Relaxed surfaces of ClNZn2 (Pna21)

Miller indices refer to the conventional cell with roughly a = 6.2 Å, b = 7.4 Å, c = 6.0 Å. A slab's termination, or an adsorbate's site, needn't be the most stable one. Unless it was free, the lattice is the bulk crystal's, which may come from another functional.

A (100) slab (8 Cl, 8 N and 16 Zn atoms), relaxed in r2SCAN:
32
Lattice="5.9513 0 0 0 7.4131 0 0 0 24.4532" pbc="T T F"
Cl 3.143 2.934 7.023
N 2.915 6.471 7.076
Zn 1.543 0.154 7.531
Zn 5.325 2.658 7.531
Zn 4.433 7.337 7.516
N 5.899 0.941 8.048
Cl 0.123 4.67 8.052
Zn 2.867 5.123 8.362
Zn 5.785 1.069 10.007
N 3.033 4.612 10.207
Cl 3.173 0.843 10.363
Zn 1.648 3.489 10.706
Zn 4.604 3.755 10.653
N 0.06 2.648 11.125
Cl 0.188 6.485 11.176
Zn 2.879 6.106 11.418
Zn 5.855 2.4 13.035
Cl 3.164 2.778 13.277
N 3.036 6.354 13.328
Zn 4.623 7.195 13.748
Zn 1.628 0.048 13.8
Cl 0.197 4.55 14.09
N 0.058 0.906 14.246
Zn 2.809 4.775 14.446
Zn 5.843 1.417 16.091
Cl 3.098 0.963 16.401
N 2.924 4.648 16.405
Zn 1.457 3.63 16.937
Zn 4.519 3.86 16.922
Zn 2.35 6.365 16.922
N 5.89 2.765 17.377
Cl 0.168 6.64 17.43

A (110) slab (12 Cl, 12 N and 24 Zn atoms), relaxed in r2SCAN with the first 18 atoms held:
48
Lattice="5.9513 0 0 0 9.6106 0 0 0 27.7355" pbc="T T F"
Zn 5.747 2.596 11.33
Cl 3.028 2.391 11.688
Zn 2.772 8.253 12.363
Cl 0.052 7.863 12.496
Cl 3.028 5.882 12.772
Zn 5.747 5.491 12.906
Cl 0.052 1.743 13.581
Zn 2.772 1.538 13.938
N 2.972 9.236 13.998
N 5.948 5.069 14.772
Zn 4.613 8.901 14.793
Zn 1.638 4.225 14.95
Zn 4.613 3.801 15.037
N 2.972 2.957 15.214
Zn 1.638 8.735 15.193
Zn 5.747 6.488 16.048
N 5.948 8.401 15.988
Cl 3.028 6.283 16.406
Cl 2.702 8.318 7.102
Cl 0.487 3.845 7.328
Cl 3.481 2.125 7.446
Zn 2.662 4.11 8.101
Zn 5.568 2.074 8.412
Zn 2.668 7.274 9.031
Cl 5.858 7.309 9.115
N 3.05 5.379 9.39
N 5.91 1.145 10.003
Zn 4.82 5.347 10.059
Zn 1.561 0.205 10.155
Zn 4.592 9.385 10.165
N 2.922 8.614 10.489
Zn 1.813 4.892 10.729
N 0.057 4.501 11.272
Cl 0.111 2.097 17.108
Zn 2.768 2.603 17.105
Cl 3.091 0.263 17.585
Zn 5.681 9.363 17.61
Cl 5.918 5.654 18.32
Zn 2.863 5.552 18.716
N 2.87 3.621 18.755
N 5.842 8.921 19.517
Zn 4.402 3.241 19.706
Zn 1.337 3.255 19.724
Zn 1.411 7.889 19.759
Zn 4.34 7.874 19.812
N 2.868 6.878 20.051
Zn 5.847 0.969 20.292
N 5.84 2.728 20.719

A (011) slab (12 Cl, 12 N and 24 Zn atoms), relaxed in r2SCAN with the first 18 atoms held:
48
Lattice="6.1163 0 0 0 9.5064 0 0 0 27.8625" pbc="T T F"
Zn 3.16 0.881 11.611
Zn 6.015 5.634 11.611
Cl 3.582 4.249 12.281
Cl 5.592 9.002 12.281
N 2.556 0.939 13.369
Zn 0.669 1.285 13.39
N 0.502 5.693 13.369
Zn 2.389 6.039 13.39
Zn 3.728 2.245 14.16
Zn 0.101 4.069 14.171
Zn 5.447 6.998 14.16
Zn 2.957 8.823 14.171
N 5.614 2.34 14.494
N 3.56 7.093 14.494
Cl 2.534 3.715 15.668
Cl 0.524 8.468 15.668
Zn 6.015 1.908 16.252
Zn 3.16 6.661 16.252
Cl 4.858 2.024 6.556
Cl 3.794 8.009 7.35
Zn 5.507 0.14 7.351
N 2.793 4.242 8.438
N 0.586 9.176 8.753
Zn 3.255 2.584 9.032
Zn 2.497 9.216 8.987
Zn 1.243 4.82 9.149
Zn 4.171 5.2 9.13
Zn 0.144 7.478 9.275
N 5.841 5.744 9.748
N 3.69 0.973 9.833
Zn 5.61 0.717 9.994
Cl 2.623 7.335 10.851
Cl 0.533 2.553 10.992
Cl 3.629 0.488 16.788
Cl 5.648 5.157 17.004
Zn 2.466 2.251 17.782
N 0.564 1.925 17.992
N 2.8 6.665 18.094
Zn 3.14 4.938 18.644
Zn 1.108 7.231 18.635
Zn 4.307 7.581 18.728
Zn 5.496 3.202 18.832
Zn 0.189 0.33 18.864
N 3.586 3.222 19.083
N 5.864 8.156 19.414
Zn 2.402 2.717 20.475
Cl 0.694 4.375 20.481
Cl 1.727 0.847 21.276

A (010) slab (8 Cl, 8 N and 16 Zn atoms), relaxed in r2SCAN:
32
Lattice="5.9513 0 0 0 6.1163 0 0 0 27.5359" pbc="T T F"
N 5.895 3.514 7.149
Cl 3.209 5.903 7.227
Zn 5.406 5.253 7.531
Zn 1.455 3.069 8.043
Zn 4.494 2.829 8.113
Cl 0.109 0.606 9.13
N 2.923 2.564 9.064
Zn 2.834 0.703 9.473
Zn 2.871 3.739 10.58
N 3.035 5.613 10.939
Cl 0.091 3.625 11.097
Zn 4.657 6.003 11.758
Zn 1.68 0.067 12.086
Cl 3.082 2.534 12.698
N 0.059 0.502 12.873
Zn 5.838 2.399 13.134
Zn 5.838 5.457 14.402
N 0.059 3.561 14.663
Cl 3.082 5.592 14.837
Zn 1.68 3.125 15.45
Zn 4.657 2.945 15.777
Cl 0.091 0.567 16.439
N 3.035 2.555 16.597
Zn 2.871 0.68 16.956
Zn 2.834 3.761 18.063
Cl 0.109 3.665 18.406
N 2.923 5.622 18.472
Zn 4.494 5.888 19.422
Zn 1.455 0.011 19.492
Zn 5.406 2.195 20.005
Cl 3.209 2.845 20.309
N 5.895 0.456 20.387
